Relaxed structures: Fm-3m Mg2Ge(110) on Fdd2 Ba3P4(100)

4 cells of Mg2Ge(110) on 2 of Ba3P4(100), with [001] along [001]; the film is strained by +1.6% and −2.5% in the plane and +0.3% along its normal. The learned potential PET-MAD placed the film on the substrate, for up to three pairs of terminations. DFT then relaxed up to 6 Å on each side of the interface, with the rest of the substrate held and the rest of the film rigid, and the same atoms of each slab alone.

The interface (36 Ba, 40 Ge, 80 Mg and 48 P atoms), relaxed in r2SCAN+rVV10:
204
Lattice="6.1838 0 0 0 18.217 0 0 0 57.6" pbc="T T F"
P 4.902 2.938 6.693
P 1.81 12.047 6.693
P 5.081 4.742 7.824
P 1.99 13.851 7.824
Ba 2.022 3.933 8.018
Ba 5.114 13.041 8.018
Ba 5.094 7.509 8.921
Ba 2.002 16.618 8.921
Ba 4.992 1.709 9.376
Ba 1.9 10.817 9.376
P 4.453 4.696 10.101
P 1.361 13.805 10.101
P 1.821 1.351 10.232
P 4.913 10.46 10.232
P 2.807 6.134 10.608
P 5.899 15.242 10.608
P 3.121 0.003 11.434
P 0.029 9.111 11.434
Ba 0.055 5.976 12.447
Ba 3.147 15.085 12.447
Ba 0.003 0 12.54
Ba 3.095 9.108 12.54
Ba 3.145 3.077 12.618
Ba 0.053 12.185 12.618
P 6.146 9.052 13.693
P 3.054 18.161 13.693
P 0.13 3.161 13.975
P 3.222 12.27 13.975
P 4.768 7.716 14.811
P 1.676 16.824 14.811
P 1.508 4.498 15.092
P 4.6 13.606 15.092
Ba 4.641 4.554 16.246
Ba 1.599 7.631 16.168
Ba 1.549 13.663 16.246
Ba 4.691 16.739 16.168
Ba 1.599 1.478 16.323
Ba 4.691 10.586 16.323
P 1.508 4.611 17.399
P 4.6 13.719 17.399
P 4.768 1.393 17.681
P 1.676 10.501 17.681
P 0.13 5.947 18.517
P 3.222 15.056 18.517
P 6.146 0.056 18.798
P 3.054 9.165 18.798
Ba 3.145 6.032 19.874
Ba 0.053 15.14 19.874
Ba 3.095 0 19.952
Ba 0.053 3.077 20.029
Ba 0.003 9.108 19.952
Ba 3.145 12.185 20.029
P 3.054 9.052 21.105
P 6.146 18.161 21.105
P 3.222 3.161 21.387
P 0.13 12.27 21.387
P 1.676 7.716 22.223
P 4.768 16.824 22.223
P 4.6 4.498 22.504
P 1.508 13.606 22.504
Ba 4.704 7.619 23.563
Ba 4.667 13.69 23.625
Ba 1.584 16.812 23.59
Ba 1.565 4.563 23.675
Ba 1.644 10.608 23.671
Ba 4.709 1.501 23.766
P 1.574 13.738 24.804
P 4.65 4.588 24.854
P 4.751 10.674 25.04
P 1.665 1.534 25.228
P 0.191 15.054 25.947
P 3.231 5.859 25.972
P 6.166 9.216 25.971
P 3.108 0.174 26.217
Ba 3.274 15.26 27.052
Ba 3.205 8.823 27.155
Ba 6.169 6.117 27.424
Ba 0.172 12.142 27.429
Ba 0.143 17.964 27.476
Ba 3.152 3.106 27.657
P 0.208 9.165 28.195
P 3.256 0.021 28.537
P 2.264 16.473 29.649
P 4.087 7.065 29.653
Ge 0.345 3.102 30.181
Mg 4.726 9.784 30.451
Mg 1.525 9.992 30.462
Mg 1.715 0.76 30.647
Mg 4.845 0.867 30.608
Mg 2.041 5.627 30.648
Ge 0.106 7.522 30.701
Ge 6.117 12.2 30.701
Mg 4.626 14.494 30.696
Ge 0.043 16.708 30.657
Mg 1.558 14.243 30.788
Mg 5.059 5.143 31.011
Mg 1.614 3.098 32.765
Ge 3.117 9.841 32.814
Ge 3.24 0.768 32.876
Mg 4.685 7.596 32.932
Mg 1.554 12.102 32.943
Mg 4.671 12.138 32.937
Mg 1.655 16.696 32.91
Mg 4.715 2.985 33.031
Ge 3.212 5.273 33.039
Mg 1.583 7.582 33.028
Ge 3.169 14.425 32.991
Mg 4.762 16.704 33.005
Mg 1.676 0.784 35.172
Mg 4.764 0.752 35.235
Ge 0.124 3.023 35.18
Mg 1.657 5.28 35.232
Mg 4.756 5.309 35.237
Ge 0.083 7.588 35.239
Mg 1.626 9.868 35.209
Mg 4.71 9.863 35.177
Ge 0.077 12.132 35.224
Mg 1.636 14.418 35.212
Mg 4.736 14.412 35.217
Ge 0.12 16.713 35.224
Ge 3.19 0.754 37.47
Mg 1.644 3.032 37.47
Mg 4.732 3.031 37.469
Ge 3.19 5.309 37.47
Mg 1.644 7.586 37.47
Mg 4.732 7.586 37.469
Ge 3.19 9.863 37.47
Mg 1.644 12.141 37.47
Mg 4.732 12.14 37.469
Ge 3.19 14.417 37.47
Mg 1.644 16.695 37.47
Mg 4.732 16.694 37.469
Mg 1.64 0.754 39.718
Mg 4.736 0.755 39.719
Ge 0.098 3.031 39.719
Mg 1.64 5.309 39.718
Mg 4.736 5.309 39.719
Ge 0.098 7.586 39.719
Mg 1.64 9.863 39.718
Mg 4.736 9.864 39.719
Ge 0.098 12.14 39.719
Mg 1.64 14.417 39.718
Mg 4.736 14.418 39.719
Ge 0.098 16.694 39.719
Ge 3.19 0.754 41.968
Mg 1.644 3.032 41.968
Mg 4.732 3.031 41.967
Ge 3.19 5.309 41.968
Mg 1.644 7.586 41.968
Mg 4.732 7.586 41.967
Ge 3.19 9.863 41.968
Mg 1.644 12.141 41.968
Mg 4.732 12.14 41.967
Ge 3.19 14.417 41.968
Mg 1.644 16.695 41.968
Mg 4.732 16.694 41.967
Mg 1.64 0.754 44.216
Mg 4.736 0.755 44.217
Ge 0.098 3.031 44.217
Mg 1.64 5.309 44.216
Mg 4.736 5.309 44.217
Ge 0.098 7.586 44.217
Mg 1.64 9.863 44.216
Mg 4.736 9.864 44.217
Ge 0.098 12.14 44.217
Mg 1.64 14.417 44.216
Mg 4.736 14.418 44.217
Ge 0.098 16.694 44.217
Ge 3.19 0.754 46.466
Mg 1.644 3.032 46.466
Mg 4.732 3.031 46.465
Ge 3.19 5.309 46.466
Mg 1.644 7.586 46.466
Mg 4.732 7.586 46.465
Ge 3.19 9.863 46.466
Mg 1.644 12.141 46.466
Mg 4.732 12.14 46.465
Ge 3.19 14.417 46.466
Mg 1.644 16.695 46.466
Mg 4.732 16.694 46.465
Mg 1.661 0.753 48.74
Mg 4.71 0.754 48.742
Mg 1.661 5.307 48.74
Mg 4.71 5.308 48.742
Mg 1.661 9.861 48.74
Mg 4.71 9.862 48.742
Mg 1.661 14.415 48.74
Mg 4.71 14.416 48.742
Ge 0.095 3.03 48.755
Ge 0.095 7.585 48.755
Ge 0.095 12.139 48.755
Ge 0.095 16.693 48.755
Mg 1.748 3.027 50.886
Mg 4.621 3.03 50.889
Mg 1.748 7.581 50.886
Mg 4.621 7.584 50.889
Mg 1.748 12.135 50.886
Mg 4.621 12.138 50.889
Mg 1.748 16.689 50.886
Mg 4.621 16.693 50.889
Ge 3.187 0.749 51.006
Ge 3.187 5.303 51.006
Ge 3.187 9.858 51.006
Ge 3.187 14.412 51.006

The strained slab of Fm-3m Mg2Ge(110) alone (40 Ge and 80 Mg atoms), relaxed in r2SCAN+rVV10:
120
Lattice="6.1838 0 0 0 18.217 0 0 0 33.6" pbc="T T F"
Ge 0.173 3.111 6.61
Ge 0.174 7.665 6.61
Ge 0.174 12.22 6.61
Ge 0.173 16.774 6.61
Mg 1.61 0.834 6.749
Mg 4.921 0.834 6.749
Mg 1.61 5.388 6.749
Mg 4.92 5.388 6.748
Mg 1.61 9.943 6.749
Mg 4.921 9.942 6.748
Mg 1.61 14.497 6.749
Mg 4.921 14.496 6.748
Ge 3.266 0.835 8.884
Mg 1.695 3.112 8.903
Mg 4.838 3.112 8.903
Ge 3.266 5.389 8.884
Mg 1.695 7.666 8.903
Mg 4.838 7.666 8.903
Ge 3.266 9.943 8.884
Mg 1.695 12.221 8.903
Mg 4.838 12.22 8.903
Ge 3.266 14.497 8.884
Mg 1.695 16.775 8.903
Mg 4.837 16.775 8.903
Mg 1.71 0.837 11.169
Mg 4.825 0.837 11.168
Ge 0.175 3.114 11.191
Mg 1.71 5.391 11.169
Mg 4.825 5.391 11.168
Ge 0.175 7.668 11.191
Mg 1.71 9.945 11.169
Mg 4.825 9.945 11.168
Ge 0.175 12.223 11.191
Mg 1.71 14.5 11.169
Mg 4.825 14.5 11.168
Ge 0.175 16.777 11.191
Ge 3.269 0.839 13.418
Mg 1.723 3.117 13.418
Mg 4.811 3.116 13.418
Ge 3.269 5.393 13.418
Mg 1.723 7.671 13.418
Mg 4.811 7.67 13.418
Ge 3.269 9.947 13.418
Mg 1.723 12.225 13.418
Mg 4.811 12.225 13.418
Ge 3.269 14.502 13.418
Mg 1.723 16.779 13.418
Mg 4.811 16.779 13.418
Mg 1.719 0.839 15.667
Mg 4.815 0.84 15.667
Ge 0.177 3.116 15.667
Mg 1.719 5.393 15.667
Mg 4.815 5.394 15.667
Ge 0.177 7.67 15.667
Mg 1.719 9.947 15.667
Mg 4.815 9.948 15.667
Ge 0.177 12.225 15.667
Mg 1.719 14.502 15.667
Mg 4.815 14.502 15.667
Ge 0.177 16.779 15.667
Ge 3.269 0.839 17.916
Mg 1.723 3.117 17.916
Mg 4.811 3.116 17.916
Ge 3.269 5.393 17.916
Mg 1.723 7.671 17.916
Mg 4.811 7.67 17.916
Ge 3.269 9.947 17.916
Mg 1.723 12.225 17.916
Mg 4.811 12.225 17.916
Ge 3.269 14.502 17.916
Mg 1.723 16.779 17.916
Mg 4.811 16.779 17.916
Mg 1.719 0.839 20.165
Mg 4.815 0.84 20.165
Ge 0.177 3.116 20.165
Mg 1.719 5.393 20.165
Mg 4.815 5.394 20.165
Ge 0.177 7.67 20.165
Mg 1.719 9.947 20.165
Mg 4.815 9.948 20.165
Ge 0.177 12.225 20.165
Mg 1.719 14.502 20.165
Mg 4.815 14.502 20.165
Ge 0.177 16.779 20.165
Ge 3.269 0.839 22.414
Mg 1.723 3.117 22.414
Mg 4.811 3.116 22.413
Ge 3.269 5.393 22.414
Mg 1.723 7.671 22.414
Mg 4.811 7.67 22.413
Ge 3.269 9.947 22.414
Mg 1.723 12.225 22.414
Mg 4.811 12.225 22.413
Ge 3.269 14.502 22.414
Mg 1.723 16.779 22.414
Mg 4.811 16.779 22.413
Mg 1.74 0.837 24.688
Mg 4.789 0.838 24.69
Ge 0.174 3.115 24.703
Mg 1.74 5.392 24.688
Mg 4.789 5.393 24.69
Ge 0.174 7.669 24.703
Mg 1.74 9.946 24.688
Mg 4.789 9.947 24.69
Ge 0.174 12.224 24.703
Mg 1.74 14.5 24.688
Mg 4.789 14.501 24.69
Ge 0.174 16.778 24.703
Mg 1.827 3.111 26.835
Mg 4.7 3.115 26.837
Mg 1.827 7.665 26.835
Mg 4.7 7.669 26.837
Mg 1.827 12.22 26.835
Mg 4.7 12.223 26.837
Mg 1.827 16.774 26.835
Mg 4.7 16.777 26.837
Ge 3.266 0.834 26.955
Ge 3.266 5.388 26.955
Ge 3.266 9.942 26.955
Ge 3.266 14.496 26.955
